Relaxed crystal structures

AgSr2CuO4 (P4/mmm), relaxed in r2SCAN:
{"group": "P4/mmm", "cell": {"a": 5.743, "c": 3.392}, "sites": [["Ag", "1a", 0, 0, 0], ["Sr", "2e", 0, 0.5, 0.5], ["Cu", "1c", 0.5, 0.5, 0], ["O", "4j", 0.2666, 0.2666, 0]]}

BaSrCu4O4 (I-4m2), relaxed in r2SCAN:
{"group": "I-4m2", "cell": {"a": 5.612, "c": 9.896}, "sites": [["Sr", "2a", 0, 0, 0], ["Ba", "2c", 0, 0.5, 0.25], ["Cu", "8i", 0.2543, 0, 0.3643], ["O", "4e", 0, 0, 0.2477], ["O", "4f", 0, 0.5, 0.5146]]}

Sr2Rh3CuP4 (P-4m2), relaxed in r2SCAN:
{"group": "P-4m2", "cell": {"a": 3.952, "c": 11.759}, "sites": [["Cu", "1a", 0, 0, 0], ["Rh", "1b", 0.5, 0.5, 0], ["Rh", "1c", 0.5, 0.5, 0.5], ["Rh", "1d", 0, 0, 0.5], ["Sr", "2g", 0, 0.5, 0.243], ["P", "2g", 0, 0.5, 0.6076], ["P", "2g", 0, 0.5, 0.894]]}

SrEuCu4O4 (I-4m2), relaxed in r2SCAN:
{"group": "I-4m2", "cell": {"a": 5.428, "c": 9.79}, "sites": [["Sr", "2a", 0, 0, 0], ["Eu", "2c", 0, 0.5, 0.25], ["Cu", "8i", 0.2503, 0, 0.3756], ["O", "4e", 0, 0, 0.25], ["O", "4f", 0, 0.5, 0.498]]}

Sr2Ni3CuP4 (P-4m2), no spin, relaxed in r2SCAN:
{"group": "P-4m2", "cell": {"a": 3.906, "c": 11.081}, "sites": [["Cu", "1a", 0, 0, 0], ["Ni", "1b", 0.5, 0.5, 0], ["Ni", "1c", 0.5, 0.5, 0.5], ["Ni", "1d", 0, 0, 0.5], ["Sr", "2g", 0, 0.5, 0.2489], ["P", "2g", 0, 0.5, 0.5976], ["P", "2g", 0, 0.5, 0.893]]}

SrCuN (Cmcm), relaxed in r2SCAN:
{"group": "Cmcm", "cell": {"a": 5.172, "b": 9.466, "c": 4.736}, "sites": [["Sr", "4c", 0, 0.3, 0.25], ["Cu", "4a", 0, 0, 0], ["N", "4c", 0, 0.8461, 0.25]]}

SrPbCu4O4 (C2), no spin, relaxed in r2SCAN:
{"group": "C2", "cell": {"a": 8.148, "b": 8.095, "c": 6.159, "beta": 131.7}, "sites": [["Sr", "2a", 0, 0, 0], ["Pb", "2b", 0, 0.2523, 0.5], ["Cu", "4c", 0.505, 0.1302, 0.7401], ["Cu", "4c", 0.2636, 0.8771, 0.7492], ["O", "4c", 0.318, -0.0442, 0.5225], ["O", "4c", 0.2928, 0.2933, 1.0314]]}

SrCuF4 (I4/mcm), relaxed in r2SCAN:
{"group": "I4/mcm", "cell": {"a": 5.66, "c": 10.591}, "sites": [["Sr", "4a", 0, 0, 0.25], ["Cu", "4d", 0, 0.5, 0], ["F", "16l", 0.1697, 0.6697, 0.124]]}

SrCaCu4O4 (I-4m2), no spin, relaxed in r2SCAN:
{"group": "I-4m2", "cell": {"a": 5.369, "c": 9.62}, "sites": [["Sr", "2a", 0, 0, 0], ["Ca", "2c", 0, 0.5, 0.25], ["Cu", "8i", 0.2478, 0, 0.3834], ["O", "4e", 0, 0, 0.2526], ["O", "4f", 0, 0.5, 0.4867]]}
